Relaxed crystal structures

NaZnPS4 (I-4), relaxed in HSE06:
{"group": "I-4", "cell": {"a": 6.243, "c": 8.783}, "sites": [["Na", "2a", 0, 0, 0], ["Zn", "2b", 0, 0, 0.5], ["P", "2c", 0, 0.5, 0.25], ["S", "8g", 0.1754, 0.2747, 0.3649]]}

CuZnPS4 (I-4), relaxed in HSE06:
{"group": "I-4", "cell": {"a": 5.54, "c": 9.302}, "sites": [["Cu", "2a", 0, 0, 0], ["Zn", "2b", 0, 0, 0.5], ["P", "2c", 0, 0.5, 0.25], ["S", "8g", 0.2268, 0.279, 0.3643]]}

ZnInGaS4 (I-4), relaxed in HSE06:
{"group": "I-4", "cell": {"a": 5.549, "c": 10.51}, "sites": [["In", "2a", 0, 0, 0], ["Zn", "2b", 0, 0, 0.5], ["Ga", "2c", 0, 0.5, 0.25], ["S", "8g", 0.2371, 0.2449, 0.366]]}

ZnGaBS4 (I-4), relaxed in HSE06:
{"group": "I-4", "cell": {"a": 5.374, "c": 9.156}, "sites": [["Ga", "2a", 0, 0, 0], ["Zn", "2b", 0, 0, 0.5], ["B", "2c", 0, 0.5, 0.25], ["S", "8g", 0.2221, 0.2865, 0.3572]]}

ZnGaBS4 (I-4), relaxed in HSE06:
{"group": "I-4", "cell": {"a": 5.062, "c": 9.876}, "sites": [["B", "2a", 0, 0, 0], ["Zn", "2b", 0, 0, 0.5], ["Ga", "2c", 0, 0.5, 0.25], ["S", "8g", 0.2973, 0.2739, 0.3803]]}

ZnBeGeS4 (I-4), relaxed in HSE06:
{"group": "I-4", "cell": {"a": 5.262, "c": 9.848}, "sites": [["Be", "2a", 0, 0, 0], ["Zn", "2b", 0, 0, 0.5], ["Ge", "2c", 0, 0.5, 0.25], ["S", "8g", 0.2672, 0.2703, 0.3744]]}

ZnAuPS4 (I-4), relaxed in r2SCAN:
{"group": "I-4", "cell": {"a": 5.648, "c": 9.51}, "sites": [["Au", "2a", 0, 0, 0], ["Zn", "2b", 0, 0, 0.5], ["P", "2c", 0, 0.5, 0.25], ["S", "8g", 0.2121, 0.267, 0.3596]]}

CuZnPS4 (I-4), relaxed in HSE06:
{"group": "I-4", "cell": {"a": 5.145, "c": 10.224}, "sites": [["P", "2a", 0, 0, 0], ["Cu", "2b", 0, 0, 0.5], ["Zn", "2c", 0, 0.5, 0.25], ["S", "8g", 0.2902, 0.2582, 0.379]]}

CuZnPS4 (I-4), relaxed in HSE06:
{"group": "I-4", "cell": {"a": 5.081, "c": 10.511}, "sites": [["P", "2a", 0, 0, 0], ["Zn", "2b", 0, 0, 0.5], ["Cu", "2c", 0, 0.5, 0.25], ["S", "8g", 0.289, 0.265, 0.3769]]}
